Relaxed structures: ZnS0.9375Se0.0625/Zn0.5Mg0.5S on Zn0.875Cd0.125S(001)

Each layer is strained to the substrate's lattice, and an alloy is one quasirandom cell.

Bulk ZnS0.9375Se0.0625, strained in its (001) plane (ZnS0.9375Se0.0625), relaxed in r2SCAN+rVV10:
{"group": "P-4m2", "cell": {"a": 7.683, "c": 10.665}, "sites": [["S", "1a", 0, 0, 0], ["S", "1b", 0.5, 0.5, 0], ["S", "1c", 0.5, 0.5, 0.5], ["S", "2g", 0, 0.5, 0.4998], ["S", "2g", 0, 0.5, 0.9999], ["S", "8l", 0.2511, 0.2518, 0.2482], ["Se", "1d", 0, 0, 0.5], ["Zn", "4j", 0, 0.2501, 0.1246], ["Zn", "4j", 0, 0.2577, 0.6303], ["Zn", "4k", 0.2503, 0.5, 0.375], ["Zn", "4k", 0.2508, 0.5, 0.8764]]}

Bulk Zn0.5Mg0.5S, strained in its (001) plane (8 Mg, 16 S and 8 Zn atoms), relaxed in r2SCAN+rVV10:
32
Lattice="7.6834 0 0 0 7.6834 0 0 0 11.2177" pbc="T T T"
Zn 0.016 0.02 0.736
Mg 3.814 0.023 0.716
Mg 3.821 3.817 0.746
Mg 0.016 3.815 0.756
S 5.814 0.058 2.104
S 1.92 3.842 2.248
S 5.76 3.789 2.189
S 1.859 7.682 2.171
Zn 1.899 1.894 3.54
Zn 5.786 1.894 3.537
Zn 1.9 5.787 3.548
Mg 5.789 5.792 3.551
S 3.841 1.855 4.838
S 0.003 1.918 4.908
S 3.783 5.822 4.907
S 0.066 5.763 4.978
Zn 0.027 0.022 6.275
Zn 3.817 0.021 6.268
Zn 0.026 3.818 6.279
Mg 3.811 3.816 6.264
S 5.763 0.001 7.568
S 1.922 0.061 7.645
S 5.815 3.844 7.627
S 1.862 3.79 7.711
Zn 1.901 1.904 9.079
Mg 5.79 1.905 9.06
Mg 1.898 5.79 9.099
Mg 5.787 5.783 9.07
S 3.792 1.926 10.443
S 0.057 1.864 10.517
S 3.849 5.755 10.516
S 7.677 5.813 10.59

A superlattice of the two layers (12 Mg, 47 S, 1 Se and 36 Zn atoms), relaxed in r2SCAN:
96
Lattice="7.6834 0 0 0 7.6834 0 0 0 32.8211" pbc="T T T"
Zn 0.01 0.008 0.673
Zn 3.832 0.009 0.667
Zn 0.009 3.836 0.665
Zn 3.832 3.833 0.655
S 1.925 0.008 2.008
S 5.758 0 1.988
S 1.926 3.834 1.999
S 5.756 3.842 1.98
Zn 1.928 1.922 3.332
Zn 5.755 1.922 3.316
Zn 1.925 5.762 3.324
Zn 5.758 5.762 3.32
S 7.679 1.922 4.633
S 7.682 5.762 4.647
S 3.846 1.922 4.661
S 3.843 5.762 4.66
Zn 3.843 0 5.991
Zn 7.682 0.01 5.965
Zn 3.843 3.842 5.992
Zn 7.682 3.832 5.964
S 1.91 0.013 7.306
S 5.773 0.013 7.308
S 1.91 3.829 7.304
S 5.774 3.829 7.306
Zn 1.864 5.761 8.607
Zn 5.821 5.761 8.607
Zn 1.92 1.923 8.662
Zn 5.764 1.923 8.662
S 0 1.923 9.994
S 3.842 1.928 10.001
S 0 5.761 9.995
Se 3.843 5.756 10.003
Zn 7.682 0.002 11.322
Zn 7.682 3.84 11.329
Zn 3.844 0.059 11.385
Zn 3.844 3.783 11.411
S 1.904 0.006 12.674
S 5.78 0.009 12.682
S 1.894 3.835 12.696
S 5.789 3.832 12.705
Zn 1.896 1.91 14.014
Zn 5.79 1.909 14.033
Zn 1.907 5.773 14.012
Zn 5.776 5.774 14.018
S 3.833 1.926 15.312
S 3.839 5.757 15.326
S 0.011 1.872 15.386
S 0.002 5.809 15.379
Zn 0.006 0.002 16.779
Mg 3.828 0.008 16.77
Mg 0.008 3.838 16.803
Mg 3.832 3.832 16.791
S 5.815 0.041 18.16
S 5.76 3.803 18.239
S 1.86 7.675 18.205
S 1.921 3.846 18.279
Zn 1.899 1.895 19.573
Zn 5.785 1.896 19.574
Zn 1.9 5.784 19.593
Mg 5.785 5.789 19.61
S 0.003 1.918 20.946
S 3.84 1.859 20.878
S 0.064 5.761 21.023
S 3.781 5.814 20.958
Zn 0.024 0.022 22.315
Zn 3.819 0.021 22.308
Zn 0.022 3.816 22.323
Mg 3.813 3.811 22.314
S 5.763 -0.001 23.613
S 1.921 0.058 23.683
S 5.813 3.842 23.678
S 1.862 3.788 23.752
Zn 1.899 1.899 25.118
Mg 5.791 1.899 25.105
Mg 1.897 5.787 25.131
Mg 5.787 5.784 25.116
S 3.792 1.92 26.48
S 0.058 1.86 26.559
S 3.845 5.763 26.551
S 7.682 5.819 26.629
Zn 0.022 0.022 28.011
Mg 3.816 0.024 27.978
Mg 0.023 3.817 28.001
Mg 3.819 3.818 27.982
S 1.876 0.003 29.444
S 5.805 0.066 29.367
S 5.758 3.785 29.414
S 1.925 3.841 29.487
Zn 1.912 1.913 30.805
Zn 5.771 1.914 30.793
Zn 1.917 5.772 30.805
Mg 5.769 5.777 30.776
S 3.844 1.914 32.13
S 7.68 1.918 32.148
S 0.045 5.767 32.186
S 3.797 5.771 32.169
